Relaxed surfaces of Sr3As2O8 (R-3m)

Miller indices refer to the conventional cell with roughly a = 5.6 Å, c = 19.9 Å. A slab's termination, or an adsorbate's site, needn't be the most stable one. Unless it was free, the lattice is the bulk crystal's, which may come from another functional.

A (0001) slab (4 As, 16 O and 6 Sr atoms), relaxed in r2SCAN+rVV10:
26
Lattice="5.5547 0 0 -2.7773 4.8105 0 0 0 27.2808" pbc="T T F"
Sr 2.791 4.775 7.856
O 4.231 2.124 8.085
O 1.537 2.572 8.226
O 2.511 0.002 8.396
As 2.795 1.61 8.818
O 0.03 0.264 10.125
Sr -0.063 3.038 10.237
O 2.934 1.859 10.484
As -0.004 0.029 11.789
O 1.419 3.949 12.248
O -1.34 4.116 12.284
O -0.086 1.588 12.445
Sr 2.766 1.59 12.876
Sr -0.007 3.215 14.384
O 2.844 3.216 14.816
O 4.099 0.689 14.977
O 1.339 0.856 15.013
As 2.763 4.776 15.472
O -0.175 2.946 16.777
Sr 2.822 1.767 17.024
O 2.729 4.541 17.136
As -0.036 3.195 18.442
O 0.248 4.803 18.865
O 1.222 2.233 19.035
O -1.472 2.681 19.176
Sr 5.522 0.03 19.405

A (01-15) slab (8 As, 32 O and 12 Sr atoms), relaxed in r2SCAN+rVV10:
52
Lattice="5.5547 0 0 2.7773 10.4303 0 0 0 27.0144" pbc="T T F"
O 5.555 4.086 7.752
O 1.451 1.086 8.035
O 4.103 1.086 8.035
O 5.555 6.918 8.353
Sr 2.777 3.045 8.742
As 5.555 0.809 8.81
As 5.555 5.289 8.894
Sr 5.555 9.509 8.908
Sr 2.777 7.115 9.104
O 2.777 9.531 9.093
O 1.403 5.063 9.855
O 4.152 5.063 9.855
O 5.555 1.566 10.327
O 2.777 0.223 10.963
O 4.171 7.868 10.982
O 6.938 7.868 10.982
O 2.777 3.003 11.331
Sr 5.555 3.419 11.875
As 5.555 7.599 11.917
Sr 2.777 9.823 11.947
As 2.777 1.475 12.073
Sr 2.777 5.582 12.072
O 5.555 5.988 12.449
O 1.414 1.304 13.064
O 4.141 1.304 13.064
O 5.555 8.622 13.24
O 2.777 7.216 13.774
O 1.414 4.103 13.95
O 4.141 4.103 13.95
O 2.777 9.849 14.565
As 2.777 3.932 14.941
Sr 5.555 10.256 14.942
Sr 5.555 1.988 15.14
Sr 5.555 6.014 15.068
As 2.777 8.238 15.098
O 2.777 2.404 15.683
O 4.161 7.97 16.032
O 6.949 7.97 16.032
O 2.777 5.184 16.052
O 5.555 3.841 16.687
O 1.403 0.344 17.159
O 4.152 0.344 17.159
O 5.555 6.307 17.921
Sr 5.555 8.723 17.911
As 5.555 0.118 18.12
Sr 2.777 6.328 18.107
As 5.555 4.598 18.204
Sr 2.777 2.362 18.272
O 2.777 8.92 18.662
O 1.451 4.321 18.98
O 4.103 4.321 18.98
O 5.555 1.321 19.262

A (11-20) slab (8 As, 32 O and 12 Sr atoms), relaxed in r2SCAN+rVV10:
52
Lattice="7.4024 0 0 3.2343 8.6712 0 0 0 26.4922" pbc="T T F"
O 1.923 0.113 7.786
O 8.713 8.558 7.786
O 6.666 2.168 8.943
O 3.971 6.503 8.943
As 5.417 1.019 8.986
As 5.22 7.652 8.986
Sr 1.636 2.131 9.119
Sr 9 6.54 9.119
O 4.065 2.038 9.183
O 6.572 6.633 9.183
Sr 5.318 4.336 9.433
O 5.441 0.107 10.465
O 3.07 4.12 10.477
O 7.567 4.551 10.477
O 5.195 8.564 10.465
Sr 3.715 1.735 11.818
O 1.105 2.272 11.8
As 7.398 3.548 11.824
As 3.239 5.123 11.824
O 9.532 6.399 11.8
Sr 6.922 6.936 11.818
O 5.821 2.944 11.902
O 4.816 5.728 11.902
Sr 0 0 12.133
O 3.036 4.186 13.221
O 7.6 4.485 13.221
O 2.282 0.15 13.272
O 8.355 8.522 13.272
Sr 5.318 4.336 14.36
O 6.9 1.392 14.59
O 3.737 7.279 14.59
As 5.323 0.787 14.669
O 4.213 2.064 14.692
Sr 1.603 2.601 14.675
Sr 9.033 6.071 14.675
O 6.423 6.607 14.692
As 5.314 7.884 14.669
O 2.248 0.215 16.015
O 7.28 4.229 16.027
O 3.357 4.443 16.027
O 8.388 8.456 16.015
Sr 0 0 17.059
O 1.253 2.298 17.31
O 9.383 6.374 17.31
Sr 3.682 2.205 17.373
Sr 6.955 6.466 17.373
O 6.055 2.167 17.55
As 7.304 3.317 17.506
As 3.333 5.354 17.506
O 4.582 6.504 17.55
O 3.395 4.222 18.706
O 7.242 4.449 18.706

A (01-18) slab (10 As, 40 O and 15 Sr atoms), relaxed in r2SCAN+rVV10 with the first 25 atoms held:
65
Lattice="5.5547 0 0 0 14.4592 0 0 0 27.1309" pbc="T T F"
O 2.777 7.083 11.669
As 2.777 5.408 11.902
O 1.38 11.852 12.139
O 4.175 11.852 12.139
Sr 0 7.359 12.177
O 2.777 1.989 12.277
O 0 0.367 12.634
Sr 2.777 9.456 12.734
O 1.397 4.963 12.772
O 4.157 4.963 12.772
As 0 11.406 13.009
O 0 9.731 13.242
Sr 2.777 13.503 13.565
O 0 2.816 13.889
As 0 1.141 14.122
Sr 2.777 3.091 14.396
O 1.397 7.584 14.359
O 4.157 7.584 14.359
O 0 12.18 14.497
O 2.777 10.558 14.854
O 1.38 0.695 14.992
O 4.175 0.695 14.992
Sr 0 5.188 14.954
As 2.777 7.138 15.228
O 2.777 5.463 15.462
O 4.216 5.811 7.665
O 1.542 6.028 7.892
O 4.907 9.185 8.121
Sr 2.802 3.833 8.281
As 0.07 5.577 8.55
O 0.179 3.898 8.798
Sr 3.095 7.585 9.047
O 5.435 11.627 9.429
As 5.434 9.901 9.518
O 4.082 1.671 9.85
O 1.31 1.559 9.954
O 5.37 6.369 10.041
O 1.431 9.45 10.08
Sr 2.776 11.56 10.116
O 2.794 4.562 10.464
Sr 5.493 13.951 10.479
O 4.245 9.428 10.669
As 2.74 1.24 10.764
O 2.813 13.978 10.902
Sr 5.521 3.351 11.226
Sr 0.034 9.195 15.905
O 2.742 13.028 16.229
As 2.815 11.307 16.367
O 1.31 3.118 16.462
O 2.76 7.985 16.667
Sr 0.061 13.055 16.652
Sr 2.779 0.986 17.015
O 4.123 3.096 17.051
O 0.185 6.177 17.09
O 4.245 10.988 17.177
O 1.472 10.876 17.281
As 0.121 2.646 17.613
O 0.12 0.92 17.702
Sr 2.46 4.962 18.083
O 5.375 8.648 18.333
As 5.485 6.97 18.581
Sr 2.753 8.714 18.85
O 0.648 3.362 19.01
O 4.012 6.519 19.239
O 1.339 6.735 19.465

A (0001) slab (6 As, 24 O and 9 Sr atoms), relaxed in r2SCAN+rVV10 with the first 15 atoms held:
39
Lattice="5.5547 0 0 -2.7773 4.8105 0 0 0 33.9524" pbc="T T F"
Sr 2.777 1.603 12.909
Sr 0 3.207 14.372
O 1.38 0.797 14.949
O 4.175 0.797 14.949
O 2.777 3.217 14.949
As 0 0 15.515
O 0 3.207 16.76
Sr 2.777 1.603 16.976
O 0 0 17.192
As 0 3.207 18.438
O -1.38 2.41 19.003
O 1.38 2.41 19.003
O 0 4.801 19.003
Sr 0 0 19.581
Sr 2.777 1.603 21.043
Sr 2.791 4.765 7.866
O 4.238 2.12 8.121
O 1.542 2.563 8.25
O -0.257 4.805 8.38
As 2.797 1.594 8.837
O 0.043 0.199 10.134
Sr -0.056 3.047 10.249
O 2.923 1.8 10.509
As 0.004 0.017 11.804
O -1.375 4.036 12.318
O 1.4 3.991 12.285
O -0.01 1.592 12.417
O 0.01 1.615 21.535
O -1.403 3.981 21.634
O 1.377 4.026 21.667
As -0.004 3.19 22.149
O 2.632 1.407 23.444
Sr 0.056 0.16 23.704
O -0.043 3.008 23.818
As 2.757 1.613 25.115
O 3.034 3.213 25.572
O 4.013 0.644 25.702
O 1.317 1.087 25.831
Sr -0.014 3.252 26.087
